Relaxed structures: amorphous La69Hf31 oxide

A learned potential made each cell by melting and quenching, and DFT then relaxed it at 0 K.

A cell of the glass, with its volume free (Hf12La26O63), relaxed in r2SCAN+rVV10:
101
Lattice="11.663 0 0 0 11.663 0 0 0 11.663" pbc="T T T"
O 3.878 7.585 0.08
O 0.529 7.729 0.163
O 8.006 5.191 0.336
La 10.281 6.275 0.262
O 9.279 8.413 0.259
O 2.195 10.119 0.268
O 0.121 1.097 0.609
O 10.18 3.4 0.603
Hf 4.172 9.53 0.584
Hf 7.828 9.705 0.873
La 5.556 1.432 0.954
O 6.121 8.574 1.018
O 7.884 1.999 1.091
Hf 0.429 3.087 1.053
O 3.64 4.712 1.223
La 11.445 9.898 1.191
O 9.378 11.147 1.219
La 5.83 5.962 1.308
O 0.394 5.171 1.387
La 2.197 6.638 1.476
O 3.171 1.517 1.683
Hf 8.438 3.788 1.836
O 6.603 11.121 1.869
O 3.969 9.758 2.514
O 6.659 4.197 2.63
O 9.36 5.706 2.722
O 4.444 7.005 2.912
O 11.022 8.281 2.904
O 8.249 9.144 2.866
O 0.767 3.086 3.028
La 8.233 0.434 3.116
La 2.88 11.61 3.321
O 0.696 10.959 3.416
O 9.242 2.803 3.492
Hf 9.157 7.515 3.598
La 5.977 9.109 3.597
La 3.341 3.395 3.657
O 1.987 5.785 3.674
La 11.472 5.119 3.809
O 5.037 1.615 3.881
La 11.371 1.35 4.367
Hf 3.515 6.829 4.6
O 7.44 7.208 4.594
O 9.838 11.157 4.555
O 6.805 11.138 4.843
O 2.075 1.717 4.86
La 0 9.306 5.013
O 10.338 7.248 5.216
O 2.117 8.23 5.179
La 8.24 4.063 5.432
O 3.855 5.076 5.439
O 4.845 8.163 5.482
Hf 5.357 0.729 5.646
O 10.49 4.216 5.755
O 3.836 11.146 5.767
O 8.673 2.087 6.539
La 8.577 11.003 6.492
O 11.512 0.739 6.615
O 4.413 2.141 6.745
La 6.635 7.31 6.863
La 3.266 9.056 7.045
La 2.32 1.028 7.12
O 8.303 5.629 7.218
O 10.365 9.613 7.349
O 6.509 0.552 7.408
La 10.729 6.337 7.404
La 2.616 5.338 7.638
O 7.354 9.364 7.678
O 1.528 10.418 7.808
La 10.911 2.74 7.871
O 0.479 4.585 7.875
O 4.413 6.935 7.869
O 1.273 7.406 7.877
O 6.567 3.419 8.215
Hf 7.855 1.858 8.419
Hf 11.378 11.103 8.413
O 9.43 0.39 8.712
Hf 4.921 2.283 8.797
O 3.376 3.562 8.846
O 3.856 0.545 8.896
O 0.655 1.141 9.152
La 5.819 10.744 9.312
O 9.143 3.068 9.423
O 6.704 7.315 9.458
La 9.007 8.83 9.48
La 7.666 5.094 9.624
O 9.793 6.579 9.602
O 4.034 9.055 9.575
Hf 4.715 7.096 9.849
O 6.594 1.313 9.923
La 1.533 8.466 9.947
O 2.816 6.023 9.997
O 11.24 10.05 10.128
O 7.693 10.343 10.636
O 5.335 5.255 10.663
O 4.404 2.471 10.859
Hf 3.426 4.245 10.884
La 2.378 0.804 11.015
O 1.71 3.236 11.22
La 9.607 1.189 11.265
O 4.705 11.25 11.425

A cell of the glass, with its volume free (Hf12La26O63), relaxed in r2SCAN+rVV10:
101
Lattice="11.5805 0 0 0 11.5805 0 0 0 11.5805" pbc="T T T"
O 5.516 1.006 0.067
O 10.549 1.644 0.068
Hf 6.612 5.128 0.272
La 2.731 7.468 0.378
La 10.074 7.766 0.39
Hf 9.557 11.326 0.368
O 7.945 3.546 0.506
O 2.24 0.334 0.555
O 5.093 8.927 0.615
O 5.151 3.872 0.966
O 8.551 9.685 1.201
La 6.461 10.853 1.219
La 3.755 1.971 1.362
O 1.202 2.544 1.54
Hf 1.38 10.249 1.511
O 8.302 0.742 1.654
O 10.47 4.412 1.694
O 11.134 11.109 1.715
O 0.689 8.328 1.81
La 1.209 4.714 2.225
La 6.75 7.838 2.218
O 6.947 5.407 2.34
La 6.989 2.474 2.492
O 2.861 6.445 2.579
O 9.099 7.381 2.642
O 2.841 9.78 2.763
O 5.122 0.799 2.878
La 10.984 1.625 3.026
O 3.167 3.574 3.002
La 4.741 5.221 3.365
La 9.103 5.17 3.468
O 6.677 9.874 3.496
O 8.976 2.727 3.695
La 9.193 9.573 3.89
O 5.503 7.296 4.111
La 1.844 7.95 4.088
O 1.335 0.652 4.223
O 0.412 3.51 4.297
La 4.494 10.57 4.271
O 10.023 0.074 4.682
O 6.448 3.222 4.72
La 2.644 2.41 4.819
O 11.378 8.945 4.803
O 4.11 4.479 5.507
O 10.057 5.439 5.489
O 2.694 9.601 5.529
La 8.51 1.614 5.705
O 1.304 5.881 5.75
O 8.59 8.331 5.801
La 0.444 10.843 5.877
O 4.303 0.981 6.051
Hf 11.466 4.172 6.184
La 6.391 7.655 6.253
Hf 5.798 3.772 6.548
O 10.386 2.524 6.707
La 10.741 7.423 6.651
O 1.723 3.351 6.846
O 3.864 7.079 6.807
O 5.115 9.831 6.764
Hf 2.857 5.334 6.917
O 6.938 5.32 6.865
O 7.603 11.28 6.93
Hf 5.695 0.18 7.239
O 6.707 2.16 7.393
Hf 3.246 8.951 7.428
O 1.24 8.525 7.486
O 10.591 10.84 7.844
O 4.217 3.797 7.967
O 11.116 5.268 8.011
La 2.796 1.674 8.285
O 2.739 10.735 8.375
O 6.909 7.63 8.653
O 9.727 7.805 8.68
La 8.488 9.782 8.692
La 10.331 1.49 8.842
O 2.252 5.578 8.823
La 8.448 5.7 8.836
O 4.965 0.771 8.951
O 4.057 8.482 9.432
La 0.548 9.63 9.399
O 0.859 0.792 9.51
O 8.975 3.272 9.598
O 6.434 4.489 9.942
Hf 0.478 5.548 9.851
La 6.873 2.091 10.011
O 8.602 0.367 10.163
La 3.884 4.579 10.197
O 6.453 9.953 10.185
O 0.152 3.502 10.345
Hf 5.869 8.039 10.326
O 2.895 2.449 10.507
O 0.527 7.425 10.531
La 4.004 10.73 10.459
O 10.068 5.584 10.744
O 10.26 9.828 10.757
Hf 1.051 1.846 11.245
O 2.037 9.589 11.314
Hf 9.885 3.676 11.44
O 4.924 6.366 11.387
O 7.491 6.979 11.409
O 1.884 5.276 11.519

A cell of the glass, with its volume free (Hf12La26O63), relaxed in r2SCAN+rVV10:
101
Lattice="11.5643 0 0 0 11.5643 0 0 0 11.5643" pbc="T T T"
O 6.634 6.248 0.161
O 0.731 6.203 0.298
O 1.12 8.793 0.427
La 3.095 10.314 0.465
O 5.385 11.345 0.741
O 2.75 1.098 0.84
Hf 2.143 4.754 0.811
Hf 5.047 7.408 0.886
Hf 4.697 1.682 1.017
O 6.418 2.968 1.032
La 8.635 1.382 1.238
O 3.819 3.592 1.164
Hf 11.537 10.399 1.178
La 8.534 8.515 1.257
O 0.669 3.455 1.417
O 11.048 0.729 1.486
O 9.524 5.151 1.763
O 3.719 8.516 2.037
O 6.339 8.54 2.096
O 8.171 10.838 2.163
La 7.417 4.975 2.333
La 1.597 7.634 2.332
O 5.107 6.051 2.412
O 10.738 8.948 2.375
O 1.54 10.532 2.551
O 2.355 5.431 2.741
O 4.703 1.302 3.031
La 1.446 1.434 2.976
La 6.126 10.671 3.024
O 8.532 2.925 3.085
La 4.462 4.05 3.444
La 10.681 4.245 3.5
O 8.705 7.503 3.519
O 0.09 6.559 4.079
La 4.815 7.58 4.203
Hf 10.507 8.095 4.165
O 11.211 2.149 4.322
O 2.661 3.096 4.547
O 6.598 5.715 4.551
O 2.474 8.06 4.629
O 1.944 0.436 5.169
La 7.988 2.241 5.22
O 5.763 2.957 5.199
O 9.211 5.134 5.177
La 1.958 5.479 5.225
O 0.031 9.577 5.163
Hf 2.096 9.981 5.184
O 4.34 10.269 5.242
O 7.131 11.428 5.322
O 4.176 5.634 5.378
Hf 7.954 6.877 5.372
La 4.153 1.361 5.491
O 6.668 8.573 5.46
O 9.663 7.994 6.03
La 9.326 10.583 6.217
O 0.324 4.262 6.419
La 0.314 1.874 6.489
Hf 5.969 10.141 6.613
O 9.627 1.212 6.705
La 5.755 4.662 6.9
O 1.928 9.827 7.146
O 7.808 3.347 7.245
O 7.655 6.27 7.269
La 9.696 4.919 7.449
La 0.23 7.978 7.418
O 2.139 6.519 7.485
O 5.107 0.316 7.637
O 3.8 2.957 7.656
O 7.828 10.276 7.887
O 5.339 9.013 8.127
O 10.891 10.794 8.395
La 1.56 4.484 8.532
O 1.757 1.165 8.551
Hf 3.817 1.329 8.831
O 11.054 3.064 8.756
O 9.976 8.256 8.944
La 8.872 2.123 9.018
O 5.237 5.822 8.978
La 3.703 7.674 9.016
Hf 1.382 10.721 8.976
O 11.473 6.1 9.215
O 1.264 8.672 9.401
O 8.554 4.681 9.621
La 7.651 6.899 9.568
Hf 9.259 10.068 9.581
O 3.37 10.939 9.632
La 6.01 10.593 10.012
O 8.259 0.206 10.263
O 4.875 1.922 10.393
O 7.681 9.076 10.51
O 2.086 3.715 10.58
Hf 11.405 7.73 10.672
La 5.229 4.408 10.853
O 4.706 8.741 10.92
O 0.915 11.144 10.932
La 0.606 1.885 11.063
O 9.808 2.437 11.181
La 10.305 4.768 11.208
O 9.598 7.015 11.274
O 10.264 9.627 11.294
O 3.645 6.129 11.485
